Relaxed structures: P42/mnm RuO2(100) on Fd-3m LaRu2(110)

3 cells of RuO2(100) on 1 of LaRu2(110), with [01-1] along [1-10]; the film is strained by +0.5% and −1.1% in the plane and +0.2% along its normal. The learned potential PET-MAD placed the film on the substrate, for up to three pairs of terminations. DFT then relaxed up to 6 Å on each side of the interface, with the rest of the substrate held and the rest of the film rigid, and the same atoms of each slab alone.

The strained slab of P42/mnm RuO2(100) alone (36 O and 18 Ru atoms), relaxed in r2SCAN+rVV10:
54
Lattice="5.4147 0 0 0 7.6575 0 0 0 26.88" pbc="T T F"
O 3.965 2.416 6.89
O 0.355 4.968 6.89
O 2.16 7.52 6.89
Ru 3.511 0.823 7.83
Ru 5.316 3.375 7.83
Ru 1.706 5.928 7.83
O 5.203 1.54 8.677
O 1.593 4.093 8.676
O 3.398 6.645 8.677
O 2.47 1.56 9.213
O 4.275 4.112 9.213
O 0.665 6.665 9.213
Ru 0.869 0.777 10.076
Ru 2.674 3.329 10.076
Ru 4.479 5.882 10.076
O 1.068 2.549 10.953
O 2.873 5.102 10.953
O 4.678 7.654 10.953
O 3.774 2.549 11.448
O 0.164 5.102 11.448
O 1.969 7.654 11.448
Ru 3.558 0.789 12.329
Ru 5.362 3.341 12.329
Ru 1.753 5.894 12.329
O 5.143 1.584 13.223
O 1.533 4.136 13.223
O 3.338 6.689 13.223
O 2.433 1.591 13.65
O 4.238 4.143 13.65
O 0.628 6.696 13.65
Ru 0.864 0.774 14.559
Ru 2.669 3.327 14.559
Ru 4.474 5.879 14.559
O 1.082 2.535 15.435
O 2.887 5.088 15.435
O 4.692 7.64 15.435
O 3.791 2.536 15.926
O 0.181 5.088 15.926
O 1.986 7.641 15.926
Ru 3.582 0.769 16.809
Ru 5.387 3.321 16.809
Ru 1.778 5.874 16.809
O 5.18 1.553 17.683
O 1.571 4.106 17.683
O 3.376 6.658 17.683
O 2.494 1.535 18.209
O 4.299 4.087 18.209
O 0.69 6.64 18.209
Ru 0.808 0.814 19.063
Ru 2.613 3.366 19.063
Ru 4.418 5.919 19.063
O 1.25 2.417 19.983
O 3.054 4.969 19.983
O 4.859 7.522 19.983

The interface (10 La, 36 O and 38 Ru atoms), relaxed in r2SCAN+rVV10:
84
Lattice="5.4147 0 0 0 7.6575 0 0 0 40.32" pbc="T T F"
La 2.767 3.383 7.159
La 0.032 6.192 7.157
Ru 1.401 0.952 7.577
Ru 4.115 0.988 7.578
Ru 0.055 2.861 8.748
Ru 2.745 6.731 8.729
Ru 1.397 4.795 9.821
Ru 4.087 4.782 9.84
La 2.738 1.959 10.165
La 0.032 7.612 10.161
Ru 0.005 2.924 11.391
Ru 2.728 6.646 11.393
Ru 1.354 0.957 12.722
Ru 4.061 0.957 12.722
La 2.707 3.829 12.722
La 0 5.743 12.722
Ru 0 2.872 14.076
Ru 2.707 6.7 14.076
La 5.405 0.039 15.338
La 2.659 2.008 15.347
Ru 1.203 4.737 15.485
Ru 3.95 4.845 15.513
Ru 2.62 6.688 16.794
Ru 5.249 2.901 16.898
Ru 3.676 1.028 17.861
La 5.317 6.046 18.152
Ru 1.133 1.135 18.317
La 2.409 3.877 18.388
Ru 2.68 6.981 19.653
Ru 4.63 2.061 19.853
O 4.139 5.731 20.139
O 0.542 0.688 20.168
O 2.19 3.42 20.487
Ru 2.261 1.482 20.944
Ru 0.507 6.455 21.035
Ru 4.073 4.003 21.069
O 2.253 7.186 21.676
O 3.974 2.094 21.799
O 0.345 4.71 21.851
O 1.214 2.106 22.482
O 3.003 4.671 22.539
O 4.836 7.243 22.458
Ru 5.029 1.327 23.339
Ru 1.383 3.916 23.319
Ru 3.227 6.466 23.314
O 3.382 0.588 24.162
O 5.181 3.13 24.166
O 1.587 5.703 24.166
O 0.693 0.579 24.703
O 2.481 3.14 24.691
O 4.298 5.691 24.696
Ru 2.284 1.373 25.558
Ru 4.085 3.922 25.552
Ru 0.482 6.474 25.559
O 3.867 2.163 26.455
O 0.257 4.715 26.455
O 2.062 7.268 26.455
O 1.157 2.17 26.883
O 2.962 4.722 26.883
O 4.767 7.275 26.883
Ru 5.003 1.353 27.792
Ru 1.393 3.906 27.792
Ru 3.198 6.458 27.792
O 3.416 0.562 28.667
O 5.221 3.114 28.667
O 1.611 5.667 28.667
O 0.71 0.562 29.159
O 2.515 3.115 29.159
O 4.32 5.667 29.159
Ru 2.306 1.348 30.042
Ru 4.111 3.9 30.042
Ru 0.501 6.453 30.042
O 3.904 2.132 30.916
O 0.294 4.685 30.916
O 2.099 7.237 30.916
O 1.218 2.114 31.442
O 3.023 4.666 31.442
O 4.828 7.219 31.442
Ru 4.947 1.393 32.295
Ru 1.337 3.945 32.295
Ru 3.142 6.498 32.295
O 3.583 0.443 33.216
O 5.388 2.996 33.216
O 1.778 5.548 33.216

The interface (10 La, 36 O and 38 Ru atoms), relaxed in r2SCAN+rVV10:
84
Lattice="5.4147 0 0 0 7.6575 0 0 0 40.32" pbc="T T F"
Ru 2.753 6.224 6.736
La 0.033 7.412 7.381
La 2.73 2.182 7.474
Ru 1.258 4.625 7.818
Ru 4.229 4.617 7.829
Ru 2.741 6.8 9.063
Ru 0.027 2.735 9.157
Ru 1.365 0.887 10.271
Ru 4.094 0.9 10.261
La 0.021 5.79 10.446
La 2.729 3.801 10.475
Ru 0.013 2.885 11.762
Ru 2.711 6.721 11.825
La 0 0 13.104
La 2.707 1.914 13.104
Ru 1.354 4.786 13.104
Ru 4.061 4.786 13.104
Ru 0.004 2.818 14.438
Ru 2.682 6.618 14.458
La 2.689 3.667 15.829
La 5.384 5.681 15.82
Ru 1.259 0.934 15.996
Ru 4.133 0.979 16.004
Ru 2.704 6.975 16.973
Ru 5.25 2.706 17.217
Ru 1.497 4.563 18.17
Ru 4.676 4.199 19.021
La 0.102 7.288 19.089
Ru 2.97 6.092 19.209
La 2.435 2.192 19.383
O 0.347 1.293 20.497
O 3.742 3.622 20.687
O 1.828 6.188 20.78
Ru 1.948 0.384 21.501
Ru 0.11 3.049 21.466
Ru 3.672 5.495 21.548
O 1.802 2.317 22.189
O 5.331 4.816 22.291
O 3.582 7.32 22.294
O 4.447 2.247 22.867
O 0.793 7.377 22.917
O 2.584 4.802 22.953
Ru 4.614 0.486 23.717
Ru 2.8 3.015 23.715
Ru 0.975 5.581 23.743
O 2.978 1.237 24.576
O 1.179 3.787 24.59
O 4.788 6.361 24.607
O 0.286 1.253 25.102
O 3.893 3.797 25.102
O 2.091 6.355 25.104
Ru 1.876 0.46 25.974
Ru 0.073 3.013 25.973
Ru 3.681 5.564 25.975
O 1.655 2.218 26.871
O 5.264 4.77 26.871
O 3.46 7.323 26.871
O 4.36 2.211 27.298
O 2.555 4.763 27.298
O 0.75 7.316 27.298
Ru 4.595 0.475 28.207
Ru 2.791 3.027 28.207
Ru 0.986 5.58 28.207
O 3.009 1.266 29.083
O 1.204 3.819 29.083
O 4.814 6.371 29.083
O 0.303 1.266 29.574
O 3.913 3.818 29.574
O 2.108 6.371 29.574
Ru 1.899 0.48 30.457
Ru 0.094 3.033 30.457
Ru 3.704 5.585 30.457
O 1.692 2.248 31.331
O 5.302 4.801 31.331
O 3.497 7.353 31.331
O 4.421 2.267 31.857
O 2.616 4.819 31.857
O 0.811 7.372 31.857
Ru 4.539 0.435 32.711
Ru 2.735 2.988 32.711
Ru 0.93 5.54 32.711
O 3.176 1.385 33.631
O 1.371 3.937 33.631
O 4.981 6.49 33.631
